Relaxed surfaces of La3Ni4Si4 (Immm)

Miller indices refer to the conventional cell with roughly a = 4.1 Å, b = 4.2 Å, c = 23.6 Å. A slab's termination, or an adsorbate's site, needn't be the most stable one. Unless it was free, the lattice is the bulk crystal's, which may come from another functional.

A (114) slab (12 La, 16 Ni and 16 Si atoms), relaxed in r2SCAN:
44
Lattice="5.8814 0 0 2.7846 13.1451 0 0 0 25.1428" pbc="T T F"
Si 7.342 6.905 8.199
Si 2.844 10.633 8.157
La 4.4 7.906 8.295
La 5.736 11.72 8.492
Ni 7.229 9.055 8.8
Ni 1.597 1.311 8.877
La 4.548 2.651 8.874
Ni 6.129 5.195 9.033
Si 2.778 12.829 9
Ni 2.794 5.301 9.058
Si 1.603 3.481 9.593
Si 4.478 5.637 10.525
Si 5.803 9.377 10.611
Ni 4.35 0.19 10.686
La 1.507 6.741 11.241
La 2.888 10.458 11.258
Ni 3.05 3.907 11.37
Ni 5.99 3.929 11.368
La 1.528 1.085 11.496
Ni 4.437 7.771 11.588
Si 5.845 11.57 11.665
Si 4.512 2.233 11.968
Si 1.604 4.338 13.175
Si 3.056 8.146 13.477
La 4.587 5.486 13.647
Ni 4.463 11.945 13.555
Ni 6.007 2.642 13.775
Ni 3.066 2.664 13.773
La 6.013 9.258 13.884
La 7.394 12.975 13.902
Ni 1.766 6.381 14.457
Si 3.097 10.339 14.532
Si 1.638 0.934 14.617
Si 4.512 3.09 15.55
Ni 3.322 1.27 16.085
Ni 5.868 1.376 16.11
Si 6.122 6.887 16.143
La 1.567 3.92 16.269
Ni 4.518 5.26 16.266
Ni 7.553 10.661 16.343
La 3.164 7.996 16.651
La 4.5 11.81 16.848
Si 7.439 12.811 16.944
Si 6.057 9.083 16.986

A (017) slab (12 La, 16 Ni and 16 Si atoms), relaxed in r2SCAN:
44
Lattice="4.1032 0 0 2.0516 18.8605 0 0 0 24.8995" pbc="T T F"
Si 2.052 4.123 8.302
Ni 4.103 9.648 8.342
Ni 2.052 15.38 8.287
La 4.103 6.528 8.414
La 2.052 12.118 8.461
La 2.052 1.095 8.657
Si 4.103 14.466 8.739
Si 2.052 17.602 8.742
Si 2.052 8.959 8.751
Ni 4.103 3.436 8.911
Ni 4.103 16.716 9.138
Ni 4.103 12.835 10.473
Si 2.052 7.455 10.66
Ni 2.052 18.789 10.705
Si 4.103 2.163 10.85
La 2.052 15.377 11.078
La 4.103 9.83 11.176
La 2.052 4.494 11.3
Si 4.103 17.817 11.288
Si 2.052 12.29 11.494
Ni 4.103 6.73 11.634
Ni 2.052 1.322 11.836
Ni 4.103 2.881 13.064
Ni 4.103 16.334 13.266
Si 2.052 10.774 13.406
Si 4.103 5.246 13.611
La 2.052 18.569 13.6
La 4.103 13.233 13.724
La 2.052 7.687 13.822
Si 2.052 2.04 14.049
Ni 2.052 4.274 14.195
Si 2.052 15.608 14.24
Ni 4.103 10.228 14.426
Ni 4.103 6.347 15.762
Ni 2.052 0.767 15.988
Si 2.052 14.104 16.149
La 4.103 3.107 16.243
Si 2.052 5.462 16.158
Si 4.103 8.598 16.16
La 2.052 10.945 16.438
La 4.103 16.536 16.486
Si 4.103 0.08 16.598
Ni 2.052 7.683 16.613
Ni 4.103 13.415 16.558

A (011) slab (18 La, 24 Ni and 24 Si atoms), relaxed in r2SCAN:
66
Lattice="8.2064 0 0 2.0516 11.9442 0 0 0 28.0826" pbc="T T F"
La 8.208 0.302 7.933
La 4.111 8.241 8.663
La 8.203 8.207 8.657
Si 8.215 5.013 9.162
Si 4.096 5.055 9.161
Ni 2.051 6.092 9.321
Ni 6.157 6.064 9.303
Ni 8.206 2.643 9.458
Si 2.102 1.556 9.597
Si 6.107 1.552 9.597
Ni 4.105 2.755 9.55
Ni 2.053 9.969 9.872
Si 4.134 11.096 9.894
Si 8.174 11.089 9.879
Ni 6.154 9.902 10.083
Si 2.052 7.744 10.867
Si 6.156 7.686 10.876
Ni 4.091 6.519 11.039
Ni 8.22 6.509 11.031
La 2.058 4.136 11.349
La 6.15 4.14 11.345
La 4.104 0.715 11.878
La 8.205 0.702 11.938
La 4.109 9.276 12.583
La 8.201 9.276 12.572
Ni 2.051 6.934 13.025
Ni 6.153 6.929 13.042
Si 8.205 5.744 13.255
Si 4.104 5.75 13.264
Ni 4.103 3.408 13.675
Ni 8.207 3.408 13.675
Si 2.047 2.306 13.829
Si 6.159 2.309 13.829
Si 4.107 11.868 14.254
Si 8.202 11.865 14.253
Ni 2.052 10.766 14.408
Ni 6.155 10.766 14.408
Si 2.051 8.424 14.819
Si 6.156 8.43 14.828
Ni 8.208 7.245 15.041
Ni 4.104 7.24 15.057
La 2.046 4.898 15.499
La 6.16 4.898 15.511
La 4.104 1.528 16.144
La 8.206 1.515 16.204
La 4.097 10.038 16.734
La 8.211 10.034 16.738
Ni 2.064 7.655 17.044
Ni 6.141 7.665 17.051
Si 4.103 6.43 17.216
Si 8.205 6.488 17.207
Ni 8.207 4.272 18
Si 2.021 3.078 18.189
Si 6.187 3.085 18.204
Ni 4.102 4.205 18.211
Si 2.002 0.674 18.486
Si 6.203 0.678 18.486
Ni 2.05 11.419 18.532
Ni 6.155 11.531 18.625
Ni 4.104 8.082 18.762
Ni 8.204 8.11 18.779
Si 2.059 9.119 18.922
Si 6.146 9.161 18.92
La 2.044 5.933 19.42
La 6.158 5.967 19.426
La 4.102 1.927 20.15

A (109) slab (15 La, 20 Ni and 20 Si atoms), relaxed in r2SCAN:
55
Lattice="4.2136 0 0 -2.1068 21.8898 0 0 0 25.4856" pbc="T T F"
La 2.107 4.635 8.096
La 0 19.5 8.073
Si 0 6.996 8.151
Ni 0 9.246 8.23
Si 2.107 17.248 8.317
Si 2.107 21.811 8.258
Ni 0 2.221 8.424
La 0 12.424 8.709
Ni 2.107 7.664 8.837
Si 2.107 9.99 8.823
Ni 2.107 15 8.813
La 2.107 1.257 10.143
Si 0 3.651 10.21
Ni 0 5.906 10.151
Si 2.107 18.503 10.344
Ni 2.107 20.818 10.305
La 0 16.065 10.442
Si 2.107 13.619 10.602
Ni 2.107 11.342 10.749
Si 2.107 6.577 10.973
La 0 8.957 10.966
Ni 2.107 4.222 11.098
Si 0 0.213 12.301
Ni 0 2.555 12.255
La 0 19.718 12.308
Ni 2.107 17.388 12.466
Si 2.107 15.015 12.648
La 0 12.629 12.743
Si 2.107 10.243 12.838
Ni 2.107 7.871 13.02
Ni 2.107 0.813 13.23
Si 2.107 3.156 13.185
La 0 5.541 13.177
Ni 2.107 21.037 14.388
La 0 16.302 14.52
Si 2.107 18.682 14.513
Ni 2.107 13.917 14.736
Si 2.107 11.64 14.884
La 0 9.194 15.044
Si 2.107 6.755 15.142
Ni 2.107 4.44 15.181
La 0 2.112 15.343
Ni 0 19.353 15.334
Si 0 21.607 15.275
Ni 2.107 17.594 16.649
Ni 2.107 10.259 16.672
Si 2.107 15.269 16.663
La 0 12.834 16.777
Ni 2.107 1.147 17.062
Si 2.107 3.448 17.227
Si 2.107 8.01 17.169
Ni 0 16.013 17.255
Si 0 18.263 17.335
La 0 5.758 17.413
La 2.107 20.623 17.39

A (014) slab (21 La, 28 Ni and 28 Si atoms), relaxed in r2SCAN with the first 31 atoms held:
77
Lattice="4.1032 0 0 0 28.9305 0 0 0 29.0198" pbc="T T F"
Ni 0 1.762 12.277
La 0 23.471 12.27
La 0 4.91 12.613
Ni 0 12.108 12.638
Ni 0 26.642 12.589
Ni 0 8.057 12.949
La 0 15.279 12.957
Si 0 18.375 13.33
Si 2.052 25.686 13.274
Si 2.052 7.137 13.609
Si 0 28.756 13.665
La 2.052 10.233 13.982
Ni 2.052 17.455 13.99
Ni 2.052 13.404 14.301
La 2.052 20.602 14.326
Ni 2.052 27.8 14.35
La 2.052 2.041 14.669
Ni 2.052 23.75 14.662
Si 2.052 5.137 15.043
Si 0 12.448 14.986
Si 0 22.83 15.321
Si 2.052 15.518 15.377
Ni 0 4.217 15.702
La 0 25.926 15.694
Ni 0 0.166 16.013
La 0 7.364 16.038
Ni 0 14.562 16.063
Ni 0 10.512 16.374
La 0 17.734 16.382
Si 2.052 28.141 16.699
Si 0 20.829 16.755
La 2.052 25.954 8.081
Si 2.052 0.051 8.296
Ni 0 28.086 8.675
La 0 2.336 9.115
Ni 0 24.317 9.583
La 0 12.684 9.772
Ni 0 5.459 9.865
Si 2.052 23.29 9.92
Si 2.052 4.652 10.038
Si 0 15.734 9.981
Si 0 26.456 10.313
Ni 2.052 14.86 10.382
La 2.052 7.803 10.634
La 2.052 18.06 10.855
Ni 2.052 25.433 10.963
Ni 2.052 11.048 11.197
Ni 2.052 21.287 11.198
La 2.052 28.594 11.321
Si 2.052 2.696 11.52
Si 0 9.985 11.532
Si 0 20.317 11.789
Si 2.052 13.162 12.006
Si 0 2.278 17.075
Si 2.052 9.585 17.121
La 2.052 12.625 17.328
Ni 2.052 19.896 17.412
Ni 2.052 1.29 17.65
Ni 2.052 15.781 17.693
La 2.052 23.041 17.811
La 2.052 4.555 18.004
Ni 2.052 26.211 18.156
Si 0 14.762 18.338
Si 2.052 7.651 18.577
Si 0 25.315 18.608
Si 2.052 17.923 18.737
Ni 0 16.898 19.074
La 0 28.317 19.128
Ni 0 6.729 19.164
Ni 0 2.541 19.411
La 0 9.933 19.56
Si 2.052 1.647 19.891
Ni 0 13.122 19.969
Si 0 4.681 20.297
Si 2.052 12.234 20.344
Ni 2.052 3.741 20.616
La 2.052 15.259 20.572

A (011) slab (9 La, 12 Ni and 12 Si atoms), relaxed in r2SCAN with the first 11 atoms held:
33
Lattice="4.1032 0 0 2.0516 11.9442 0 0 0 27.4601" pbc="T T F"
La 4.103 9.213 11.968
Ni 2.052 6.943 12.374
Si 4.103 5.785 12.582
Ni 4.103 3.44 13.002
Si 2.052 2.326 13.202
Si 4.103 11.848 13.636
Ni 2.052 10.734 13.836
Si 2.052 8.389 14.256
Ni 4.103 7.231 14.463
La 2.052 4.96 14.87
La 4.103 1.486 15.493
La 4.103 8.302 8.028
Si 4.102 5.044 8.525
Ni 2.05 6.083 8.652
Si 2.052 1.506 8.936
Ni 4.104 2.673 8.855
Si 4.105 11.096 9.347
Ni 2.053 9.917 9.464
Si 2.052 7.7 10.213
Ni 4.103 6.513 10.36
La 2.051 4.128 10.703
La 4.104 0.699 11.258
La 4.103 10.012 16.125
Ni 2.051 7.644 16.478
Si 4.103 6.446 16.639
Si 2.052 3.127 17.496
Ni 4.103 4.228 17.514
Si 2.052 0.649 17.907
Ni 2.052 11.485 17.949
Ni 4.104 8.111 18.174
Si 2.052 9.159 18.322
La 2.052 5.954 18.865
La 4.103 2.024 19.519

A (012) slab (18 La, 24 Ni and 24 Si atoms), relaxed in r2SCAN with the first 29 atoms held:
66
Lattice="4.1032 0 0 0 24.9784 0 0 0 29.1248" pbc="T T F"
Si 2.052 3.291 12.164
Si 2.052 9.444 12.197
Ni 0 8.337 12.593
La 2.052 14.622 12.579
Ni 0 20.906 12.565
Si 2.052 0.974 12.994
Si 2.052 19.799 12.962
La 2.052 6.166 13.372
Ni 0 24.887 13.376
La 0 11.299 13.77
Ni 2.052 17.556 13.765
Si 0 16.491 14.147
Si 0 22.644 14.18
Ni 2.052 9.128 14.548
La 0 2.843 14.562
Ni 2.052 21.537 14.577
Si 0 8.02 14.945
Si 0 14.174 14.978
Ni 2.052 13.108 15.359
La 0 19.366 15.355
Ni 0 5.778 15.749
La 2.052 24.499 15.753
Si 2.052 4.712 16.13
Si 2.052 10.866 16.163
La 2.052 16.043 16.546
Ni 0 22.328 16.531
Ni 0 9.759 16.56
Si 2.052 21.22 16.928
Si 2.052 2.396 16.961
La 2.052 21.474 8.06
La 2.052 13.407 8.702
Si 2.052 18.393 9.102
Ni 0 19.483 9.057
Si 2.052 24.331 9.106
Ni 0 23.383 9.207
Ni 2.052 16.137 9.825
La 0 9.633 9.948
Si 0 15.035 10.063
Si 0 21.343 10.329
La 0 1.378 10.565
Ni 2.052 20.174 10.674
Si 0 12.65 10.874
Si 0 6.545 11.011
Ni 2.052 7.57 10.954
Ni 2.052 11.545 11.025
La 0 17.873 11.385
Ni 0 4.31 11.759
La 2.052 23.115 11.88
La 2.052 7.554 17.245
Ni 0 1.363 17.377
La 0 12.818 17.73
Ni 2.052 19.097 17.931
Si 0 24.089 18.125
Si 0 17.937 18.216
Ni 2.052 23.058 18.197
Ni 2.052 10.501 18.453
La 0 4.311 18.558
Si 0 9.332 18.797
Si 0 15.688 19.009
La 0 20.928 19.13
Ni 2.052 14.548 19.296
Ni 0 7.289 19.918
Si 2.052 6.339 20.013
Si 2.052 12.265 20.01
Ni 0 11.195 20.063
La 2.052 9.186 21.07

A (100) slab (18 La, 24 Ni and 24 Si atoms), relaxed in r2SCAN:
66
Lattice="4.2136 0 0 0 23.5139 0 0 0 25.898" pbc="T T F"
Si 2.107 4.928 7.785
La 2.107 8.219 7.813
La 2.107 15.294 7.813
Si 2.107 18.586 7.785
La 0 0 7.898
Si 0 10.584 7.925
Si 0 12.93 7.925
Ni 2.107 2.588 8.038
Ni 2.107 20.925 8.038
Ni 0 5.806 8.14
Ni 0 17.708 8.14
Si 2.107 1.21 9.834
La 0 3.545 9.807
La 0 19.969 9.807
Si 2.107 22.304 9.834
Ni 2.107 5.993 9.873
Ni 0 9.383 9.878
La 2.107 11.757 9.925
Ni 0 14.131 9.878
Ni 2.107 17.521 9.873
Si 0 7.107 9.971
Si 0 16.407 9.971
La 0 0 11.906
Ni 2.107 2.347 11.858
Si 2.107 4.773 11.913
Ni 0 5.855 11.932
Si 0 10.532 11.945
Si 0 12.982 11.945
Ni 0 17.659 11.932
Si 2.107 18.741 11.913
Ni 2.107 21.166 11.858
La 2.107 8.261 12.017
La 2.107 15.252 12.017
La 0 3.495 13.881
La 0 20.018 13.881
Si 2.107 1.225 13.953
Ni 2.107 5.902 13.966
Si 0 6.984 13.985
Ni 0 9.409 14.04
La 2.107 11.757 13.992
Ni 0 14.104 14.04
Si 0 16.53 13.985
Ni 2.107 17.612 13.966
Si 2.107 22.289 13.953
Si 2.107 4.65 15.927
Si 2.107 18.863 15.927
La 0 0 15.973
Ni 2.107 2.374 16.02
Ni 0 5.764 16.025
Ni 0 17.75 16.025
Ni 2.107 21.14 16.02
La 2.107 8.212 16.091
Si 0 10.547 16.064
Si 0 12.966 16.064
La 2.107 15.301 16.091
Ni 2.107 5.951 17.758
Ni 2.107 17.563 17.758
Ni 0 9.169 17.86
Ni 0 14.345 17.86
Si 2.107 1.173 17.973
La 2.107 11.757 18
Si 2.107 22.341 17.973
La 0 3.538 18.085
Si 0 6.829 18.113
Si 0 16.685 18.113
La 0 19.976 18.085

A (012) slab (18 La, 24 Ni and 24 Si atoms), relaxed in r2SCAN:
66
Lattice="4.1032 0 0 0 24.9784 0 0 0 27.1505" pbc="T T F"
La 2.052 21.503 8.079
Si 2.052 1.72 8.169
Ni 0 2.586 8.174
Si 2.052 7.765 8.53
La 2.052 13.548 8.591
Si 2.052 24.465 8.923
Ni 0 19.488 9.041
Ni 0 7.03 9.138
Si 2.052 18.436 9.058
Ni 0 23.336 9.221
La 2.052 4.669 9.381
La 0 9.779 9.788
Ni 2.052 16.231 9.807
Si 0 15.157 9.94
Si 0 21.315 10.352
La 0 1.337 10.627
Si 0 12.729 10.676
Ni 2.052 20.18 10.696
Ni 2.052 7.592 10.817
Ni 2.052 11.706 11.096
Si 0 6.457 11.279
La 0 17.91 11.383
Ni 0 4.244 11.801
La 2.052 23.133 11.805
Si 2.052 3.303 12.239
Si 2.052 9.468 12.167
La 2.052 14.616 12.473
Ni 0 20.901 12.6
Ni 0 8.324 12.65
Si 2.052 19.792 13.015
Si 2.052 1.009 13.06
Ni 0 24.911 13.388
La 0 11.347 13.542
La 2.052 6.118 13.608
Ni 2.052 17.532 13.762
Si 0 16.455 14.09
Si 0 22.651 14.136
Ni 2.052 9.141 14.5
Ni 2.052 21.542 14.551
La 0 2.849 14.678
Si 0 14.162 14.911
Si 0 7.997 14.983
Ni 2.052 13.221 15.349
La 0 19.31 15.346
La 2.052 24.533 15.767
Si 2.052 11.008 15.872
Ni 0 5.759 16.055
Ni 0 9.873 16.333
Si 2.052 4.736 16.474
La 2.052 16.127 16.524
Ni 0 22.263 16.455
Si 2.052 21.128 16.799
Si 2.052 2.308 17.211
Ni 0 1.234 17.344
La 2.052 7.686 17.363
La 0 12.796 17.77
Ni 2.052 19.107 17.93
Ni 2.052 10.435 18.012
Ni 2.052 22.955 18.11
Si 0 24.007 18.092
Si 0 17.978 18.228
La 0 3.917 18.56
Si 0 9.699 18.62
Ni 2.052 14.879 18.976
Si 0 15.745 18.982
La 0 20.94 19.072
